Relaxed structures: Cmce Bi2TeO6(110) on Pnma BaI2(001)

1 cell of Bi2TeO6(110) on 1 of BaI2(001), with [001] along [010]; the film is strained by +2.6% and −1.6% in the plane and −0.8% along its normal. The learned potential PET-MAD placed the film on the substrate, for up to three pairs of terminations. DFT then relaxed up to 6 Å on each side of the interface, with the rest of the substrate held and the rest of the film rigid, and the same atoms of each slab alone.

The interface (8 Ba, 16 Bi, 16 I, 48 O and 8 Te atoms), relaxed in r2SCAN+rVV10:
96
Lattice="5.2851 0 0 0 8.8954 0 0 0 56" pbc="T T F"
I 3.955 8.767 7.373
I 1.316 3.152 8.181
Ba 1.312 6.72 8.231
I 3.954 5.596 10.037
Ba 3.952 2.142 10.333
I 1.318 8.65 11.079
I 1.321 4.21 12.772
Ba 3.964 6.655 13.288
I 3.964 1.275 13.821
I 1.321 7.62 15.317
Ba 1.321 2.24 15.849
I 3.964 4.686 16.366
I 3.964 0.238 18.12
Ba 1.321 6.688 18.637
I 1.321 3.173 19.169
I 3.964 5.723 20.665
Ba 3.964 2.208 21.198
I 1.321 8.657 21.714
I 1.373 4.249 23.405
Ba 4.046 6.61 24.074
I 3.99 1.156 24.461
Ba 1.333 2.267 26.339
I 1.433 7.535 26.265
I 4.019 4.405 27.16
O 1.576 2.711 28.783
O 4.858 0.955 29.005
Bi 2.768 8.627 29.227
O 4.045 7.046 29.71
O 1.448 7.024 29.836
Te 0.115 2.509 29.887
Bi 2.683 5.364 30.446
O 0.187 4.26 30.521
O 3.645 2.493 30.875
O 0.988 1.601 31.308
Bi 0.052 7.612 31.419
O 2.969 8.824 31.495
O 3.968 6.023 32.227
Te 2.687 1.615 32.313
O 1.359 5.955 32.267
O 2.351 3.308 33.016
Bi 0.101 4.343 33.082
O 4.321 1.492 33.346
O 1.705 0.665 33.702
Bi 2.742 6.763 33.984
O 5.016 7.811 34.214
Te 0.062 0.697 34.806
O 1.383 5.112 34.797
O 4.028 5.174 34.819
O 0.394 2.479 35.393
Bi 2.661 3.488 35.646
O 3.77 0.73 35.951
O 1.126 8.698 36.188
Bi 0.016 5.944 36.502
O 3.037 6.957 36.747
O 1.389 4.261 37.327
O 4.022 4.321 37.347
Te 2.702 8.739 37.334
O 2.372 1.628 37.917
Bi 0.11 2.639 38.176
O 4.279 8.778 38.482
O 1.64 7.849 38.719
Bi 2.751 5.096 39.032
O 5.016 6.11 39.273
O 1.383 3.411 39.856
O 4.028 3.472 39.877
Te 0.062 7.891 39.864
O 0.394 0.778 40.451
Bi 2.661 1.787 40.704
O 3.77 7.924 41.01
O 1.126 6.997 41.247
Bi 0.016 4.243 41.561
O 3.037 5.256 41.805
O 1.389 2.56 42.385
O 4.022 2.62 42.406
Te 2.702 7.038 42.392
O 2.372 8.822 42.976
Bi 0.108 0.967 43.22
O 4.374 7.079 43.482
O 1.691 6.247 43.88
Bi 2.743 3.385 44.131
O 5.015 4.414 44.155
Te 0.041 6.114 44.884
O 1.316 1.72 44.984
O 3.997 1.776 44.964
O 3.601 6.092 45.801
O 0.279 7.812 45.755
Bi 2.667 0.114 45.856
O 0.943 5.226 46.371
Bi 5.281 2.377 46.728
O 2.814 3.518 46.725
Te 2.762 5.307 47.312
O 4.062 0.728 47.421
O 1.352 0.734 47.518
O 2.215 7.035 47.895
Bi 0.121 7.977 47.972
O 4.046 5.137 48.597

The slab of Pnma BaI2(001) alone (8 Ba and 16 I atoms), relaxed in r2SCAN+rVV10:
24
Lattice="5.2851 0 0 0 8.8954 0 0 0 33.6" pbc="T T F"
I 3.955 8.767 6.922
I 1.316 3.152 7.729
Ba 1.312 6.72 7.779
I 3.954 5.596 9.586
Ba 3.952 2.142 9.882
I 1.318 8.65 10.628
I 1.321 4.21 12.321
Ba 3.964 6.655 12.837
I 3.964 1.275 13.37
I 1.321 7.62 14.865
Ba 1.321 2.24 15.398
I 3.964 4.686 15.914
I 3.964 0.238 17.669
Ba 1.321 6.688 18.185
I 1.321 3.173 18.718
I 3.964 5.723 20.213
Ba 3.964 2.208 20.746
I 1.321 8.657 21.262
I 1.325 4.208 22.961
Ba 3.969 6.587 23.713
I 3.967 1.15 23.998
Ba 1.326 2.283 25.805
I 1.327 7.616 25.853
I 3.968 4.332 26.678

The strained slab of Cmce Bi2TeO6(110) alone (16 Bi, 48 O and 8 Te atoms), relaxed in r2SCAN+rVV10:
72
Lattice="5.2851 0 0 0 8.8954 0 0 0 33.6" pbc="T T F"
O 1.739 2.03 7
Bi 2.689 8.728 7.084
O 4.771 0.729 7.409
O 5.234 4.176 7.525
O 3.968 7.034 7.769
O 1.393 7.099 7.793
Te 0.152 2.403 7.886
Bi 2.688 5.432 8.421
O 3.77 2.685 9.044
O 2.69 0.121 9.323
Bi 0.019 7.639 9.359
O 0.979 2.269 9.588
O 1.313 5.941 10.2
O 3.947 5.971 10.223
Te 2.709 1.723 10.35
O 2.523 3.356 11.243
Bi 0.119 4.335 11.17
O 4.345 1.343 11.305
O 1.712 0.693 11.702
Bi 2.767 6.752 11.977
O 5.034 7.803 12.239
Te 0.08 0.689 12.831
O 1.401 5.104 12.822
O 4.046 5.165 12.843
O 0.412 2.471 13.417
Bi 2.679 3.48 13.671
O 3.788 0.721 13.976
O 1.144 8.69 14.213
Bi 0.034 5.936 14.527
O 3.055 6.949 14.771
O 1.407 4.253 15.351
O 4.04 4.313 15.372
Te 2.72 8.731 15.359
O 2.39 1.619 15.942
Bi 0.128 2.63 16.2
O 4.296 8.77 16.507
O 1.658 7.841 16.744
Bi 2.769 5.088 17.057
O 5.034 6.102 17.297
O 1.401 3.403 17.88
O 4.046 3.464 17.902
Te 0.08 7.883 17.889
O 0.412 0.77 18.476
Bi 2.679 1.779 18.729
O 3.788 7.916 19.034
O 1.144 6.989 19.271
Bi 0.034 4.235 19.585
O 3.055 5.248 19.83
O 1.407 2.552 20.41
O 4.04 2.612 20.43
Te 2.72 7.03 20.417
O 2.39 8.814 21.001
Bi 0.126 0.959 21.245
O 4.392 7.071 21.506
O 1.709 6.238 21.905
Bi 2.761 3.376 22.156
O 5.033 4.406 22.179
Te 0.059 6.106 22.909
O 1.334 1.712 23.009
O 4.014 1.768 22.989
O 3.619 6.084 23.825
O 0.297 7.804 23.779
Bi 2.684 0.106 23.881
O 0.961 5.217 24.396
O 2.832 3.51 24.749
Bi 0.014 2.368 24.753
Te 2.78 5.299 25.337
O 4.08 0.719 25.446
O 1.37 0.725 25.543
O 2.233 7.026 25.92
Bi 0.139 7.968 25.997
O 4.064 5.129 26.622

The interface (8 Ba, 16 Bi, 16 I, 48 O and 8 Te atoms), relaxed in r2SCAN+rVV10:
96
Lattice="5.2851 0 0 0 8.8954 0 0 0 56" pbc="T T F"
I 3.955 8.767 6.938
I 1.316 3.152 7.746
Ba 1.312 6.72 7.796
I 3.954 5.596 9.603
Ba 3.952 2.142 9.899
I 1.318 8.65 10.644
I 1.321 4.21 12.338
Ba 3.964 6.655 12.854
I 3.964 1.275 13.386
I 1.321 7.62 14.882
Ba 1.321 2.24 15.415
I 3.964 4.686 15.931
I 3.964 0.238 17.686
Ba 1.321 6.688 18.202
I 1.321 3.173 18.735
I 3.964 5.723 20.23
Ba 3.964 2.208 20.763
I 1.321 8.657 21.279
I 1.308 4.163 22.975
Ba 3.957 6.6 23.614
I 3.942 1.157 24.066
I 1.323 7.443 25.788
Ba 1.284 2.127 26
I 3.932 4.415 26.637
O 0.862 1.186 28.244
Bi 3.979 6.609 29.066
O 0.891 7.632 29.442
O 5.215 5.098 29.772
O 2.612 5.167 29.846
Te 1.028 0.545 29.943
O 1.494 2.217 30.629
Bi 3.802 3.51 30.578
O 4.576 0.611 30.727
Bi 1.192 5.856 31.382
O 2.105 8.649 31.353
O 4.088 6.963 31.493
O 2.502 4.112 32.282
O 5.115 4.168 32.273
Te 3.769 8.621 32.337
O 3.526 1.445 33.017
Bi 1.241 2.499 33.106
O 0.161 8.528 33.323
O 2.824 7.712 33.753
Bi 3.877 4.924 34.009
O 0.836 5.969 34.24
O 2.489 3.27 34.823
O 5.134 3.331 34.844
Te 1.168 7.75 34.832
O 1.5 0.637 35.418
Bi 3.766 1.645 35.672
O 4.875 7.783 35.977
O 2.231 6.856 36.214
Bi 1.121 4.101 36.528
O 4.143 5.115 36.773
O 2.495 2.419 37.352
O 5.127 2.479 37.373
Te 3.808 6.897 37.36
O 3.477 8.681 37.943
Bi 1.216 0.796 38.201
O 0.099 6.935 38.508
O 2.746 6.007 38.745
Bi 3.857 3.254 39.058
O 0.836 4.268 39.298
O 2.489 1.569 39.881
O 5.134 1.63 39.903
Te 1.168 6.049 39.89
O 1.5 7.831 40.477
Bi 3.766 8.84 40.73
O 4.875 6.082 41.035
O 2.231 5.155 41.272
Bi 1.121 2.401 41.586
O 4.143 3.414 41.831
O 2.495 0.718 42.411
O 5.127 0.778 42.431
Te 3.808 5.196 42.418
O 3.477 6.98 43.002
Bi 1.215 8.041 43.263
O 0.191 5.214 43.513
O 2.804 4.422 43.949
Bi 3.851 1.569 44.167
O 0.872 2.58 44.301
Te 1.137 4.314 44.942
O 2.436 8.824 45.013
O 5.122 8.856 44.993
O 1.411 6.038 45.736
Bi 3.791 7.182 45.906
O 4.775 4.369 45.975
O 3.968 1.813 46.593
O 1.946 3.518 46.594
Bi 1.1 0.578 46.73
Te 3.753 3.541 47.381
O 5.198 7.831 47.464
O 2.475 7.863 47.541
O 3.403 5.382 47.813
Bi 1.271 6.201 47.972
O 4.358 3.094 49.014

The strained slab of Cmce Bi2TeO6(110) alone (16 Bi, 48 O and 8 Te atoms), relaxed in r2SCAN+rVV10:
72
Lattice="5.2851 0 0 0 8.8954 0 0 0 33.6" pbc="T T F"
O 2.376 0.768 6.668
Bi 3.882 6.785 7.357
O 0.742 7.663 7.505
O 5.088 5.12 7.802
O 2.526 5.155 7.889
Te 1.183 0.548 8.003
O 1.209 2.323 8.608
Bi 3.733 3.492 8.587
O 4.623 0.557 8.845
Bi 1.126 5.771 9.441
O 2.057 8.725 9.521
O 3.972 6.947 9.581
O 2.439 4.098 10.337
O 5.045 4.142 10.321
Te 3.773 8.659 10.415
O 3.527 1.477 11.106
Bi 1.181 2.49 11.162
O 0.141 8.503 11.397
O 2.827 7.733 11.834
Bi 3.834 4.91 12.071
O 0.824 5.962 12.302
O 2.476 3.263 12.885
O 5.121 3.325 12.906
Te 1.155 7.743 12.893
O 1.488 0.63 13.48
Bi 3.754 1.639 13.734
O 4.863 7.776 14.039
O 2.219 6.849 14.276
Bi 1.109 4.095 14.59
O 4.13 5.108 14.834
O 2.482 2.412 15.414
O 5.115 2.472 15.435
Te 3.795 6.89 15.421
O 3.465 8.674 16.005
Bi 1.203 0.789 16.263
O 0.087 6.929 16.569
O 2.733 6 16.807
Bi 3.844 3.247 17.12
O 0.824 4.261 17.36
O 2.476 1.562 17.943
O 5.121 1.623 17.965
Te 1.155 6.042 17.952
O 1.488 7.825 18.539
Bi 3.754 8.833 18.792
O 4.863 6.075 19.097
O 2.219 5.148 19.334
Bi 1.109 2.394 19.648
O 4.13 3.407 19.893
O 2.482 0.711 20.473
O 5.115 0.771 20.493
Te 3.795 5.189 20.48
O 3.465 6.973 21.064
Bi 1.202 8.034 21.325
O 0.179 5.207 21.575
O 2.792 4.415 22.011
Bi 3.839 1.562 22.229
O 0.859 2.573 22.363
Te 1.125 4.307 23.004
O 2.423 8.818 23.074
O 5.11 8.849 23.055
O 1.399 6.032 23.799
O 4.763 4.362 24.037
Bi 3.779 7.175 23.968
O 3.955 1.807 24.655
O 1.934 3.512 24.656
Bi 1.087 0.571 24.792
Te 3.741 3.535 25.443
O 5.186 7.824 25.526
O 2.462 7.856 25.603
O 3.391 5.375 25.875
Bi 1.258 6.194 26.034
O 4.345 3.087 27.076

The interface (8 Ba, 16 Bi, 16 I, 48 O and 8 Te atoms), relaxed in r2SCAN+rVV10:
96
Lattice="5.2851 0 0 0 8.8954 0 0 0 56" pbc="T T F"
I 3.955 8.767 6.912
I 1.316 3.152 7.72
Ba 1.312 6.72 7.77
I 3.954 5.596 9.577
Ba 3.952 2.142 9.873
I 1.318 8.65 10.618
I 1.321 4.21 12.312
Ba 3.964 6.655 12.828
I 3.964 1.275 13.361
I 1.321 7.62 14.856
Ba 1.321 2.24 15.389
I 3.964 4.686 15.905
I 3.964 0.238 17.66
Ba 1.321 6.688 18.176
I 1.321 3.173 18.709
I 3.964 5.723 20.204
Ba 3.964 2.208 20.737
I 1.321 8.657 21.253
I 1.306 4.202 23
Ba 3.937 6.67 23.468
I 3.959 1.233 24.085
I 1.298 7.612 25.582
Ba 1.324 2.087 26.249
I 3.965 4.506 26.402
Bi 1.454 5.689 28.253
O 1.02 3.45 28.539
O 1.958 1.003 28.657
O 2.865 6.292 29.68
O 0.263 6.548 29.77
Te 1.63 2.265 29.936
O 5.208 1.909 30.653
O 2.059 3.825 30.835
Bi 4.246 4.998 30.764
O 2.655 1.228 31.25
Bi 1.608 7.395 31.298
O 4.639 8.429 31.944
O 3.016 5.864 32.339
Te 4.294 1.315 32.355
O 0.368 5.89 32.372
O 4.048 3.114 32.837
Bi 1.722 4.223 33.296
O 0.676 1.456 33.416
O 3.326 0.65 33.889
Bi 4.406 6.799 34.014
O 1.331 7.755 34.309
Te 1.663 0.641 34.9
O 0.343 5.118 34.913
O 2.983 5.056 34.891
O 1.995 2.424 35.487
Bi 4.261 3.432 35.74
O 0.085 0.674 36.045
O 2.726 8.643 36.282
Bi 1.616 5.888 36.596
O 4.638 6.902 36.841
O 2.989 4.205 37.421
O 0.337 4.266 37.441
Te 4.302 8.684 37.428
O 3.972 1.572 38.012
Bi 1.71 2.583 38.27
O 0.594 8.722 38.576
O 3.24 7.794 38.813
Bi 4.351 5.041 39.127
O 1.331 6.054 39.367
O 2.983 3.355 39.95
O 0.343 3.417 39.971
Te 1.663 7.836 39.959
O 1.995 0.722 40.545
Bi 4.261 1.731 40.799
O 0.085 7.868 41.104
O 2.726 6.941 41.341
Bi 1.616 4.187 41.655
O 4.638 5.2 41.9
O 2.989 2.504 42.479
O 0.337 2.565 42.5
Te 4.302 6.983 42.487
O 3.972 8.766 43.07
Bi 1.875 0.75 43.486
O 0.683 7.027 43.501
O 3.281 6.137 43.919
Bi 4.407 3.361 44.054
O 1.326 4.512 44.509
Te 1.646 6.31 45.02
O 3.126 1.654 45.066
O 0.43 1.851 45.15
O 2.013 8.085 45.503
O 5.261 6.357 46.09
Bi 4.546 0.379 46.402
O 2.673 5.537 46.548
Bi 1.867 2.816 46.557
O 0.101 4.158 47.569
Te 4.226 5.696 47.637
O 0.648 1.49 47.791
O 3.364 1.648 47.807
O 4.362 7.296 48.461
O 3.328 4.579 48.911
Bi 4.638 2.691 49.058

The strained slab of Cmce Bi2TeO6(110) alone (16 Bi, 48 O and 8 Te atoms), relaxed in r2SCAN+rVV10:
72
Lattice="5.2851 0 0 0 8.8954 0 0 0 34.56" pbc="T T F"
Bi 1.533 5.378 6.837
O 1.023 3.295 7.206
O 3.398 5.561 7.595
O 1.66 0.603 7.702
O 0.655 6.282 8.489
Te 1.602 2.145 8.627
Bi 4.288 4.818 9.405
O 5.185 2.089 9.484
O 2.182 3.711 9.46
O 2.658 1.196 10.044
Bi 1.505 7.47 10.075
O 4.723 8.459 10.597
O 3.004 5.852 10.868
Te 4.282 1.33 11.086
O 0.373 5.941 11.109
O 4.001 3.105 11.657
Bi 1.736 4.238 11.936
O 0.674 1.451 12.119
O 3.336 0.569 12.582
Bi 4.396 6.755 12.708
O 1.323 7.734 12.989
Te 1.655 0.619 13.581
O 2.975 5.035 13.572
O 0.335 5.096 13.593
O 1.987 2.402 14.167
Bi 4.253 3.41 14.421
O 0.077 0.652 14.726
O 2.718 8.621 14.963
Bi 1.608 5.866 15.277
O 4.63 6.88 15.521
O 0.329 4.244 16.122
O 2.981 4.184 16.101
Te 4.294 8.662 16.109
O 3.964 1.55 16.692
Bi 1.702 2.561 16.95
O 0.586 8.7 17.257
O 3.232 7.772 17.494
Bi 4.343 5.019 17.807
O 1.323 6.033 18.047
O 2.975 3.333 18.63
Te 1.655 7.814 18.639
O 0.335 3.395 18.652
O 1.987 0.701 19.226
Bi 4.253 1.709 19.479
O 0.077 7.846 19.784
O 2.718 6.92 20.021
Bi 1.608 4.165 20.335
O 4.63 5.179 20.58
O 0.329 2.543 21.18
O 2.981 2.483 21.16
Te 4.294 6.961 21.167
O 3.964 8.745 21.751
Bi 1.867 0.729 22.166
O 0.675 7.005 22.181
O 3.273 6.115 22.6
Bi 4.399 3.34 22.735
O 1.318 4.49 23.19
O 3.118 1.632 23.746
Te 1.638 6.288 23.701
O 0.422 1.829 23.831
O 2.005 8.063 24.183
O 5.253 6.335 24.77
Bi 4.538 0.358 25.083
Bi 1.859 2.795 25.238
O 2.665 5.516 25.228
O 0.093 4.136 26.249
Te 4.218 5.674 26.318
O 0.64 1.468 26.471
O 3.356 1.626 26.487
O 4.354 7.275 27.142
O 3.32 4.557 27.591
Bi 4.63 2.669 27.739
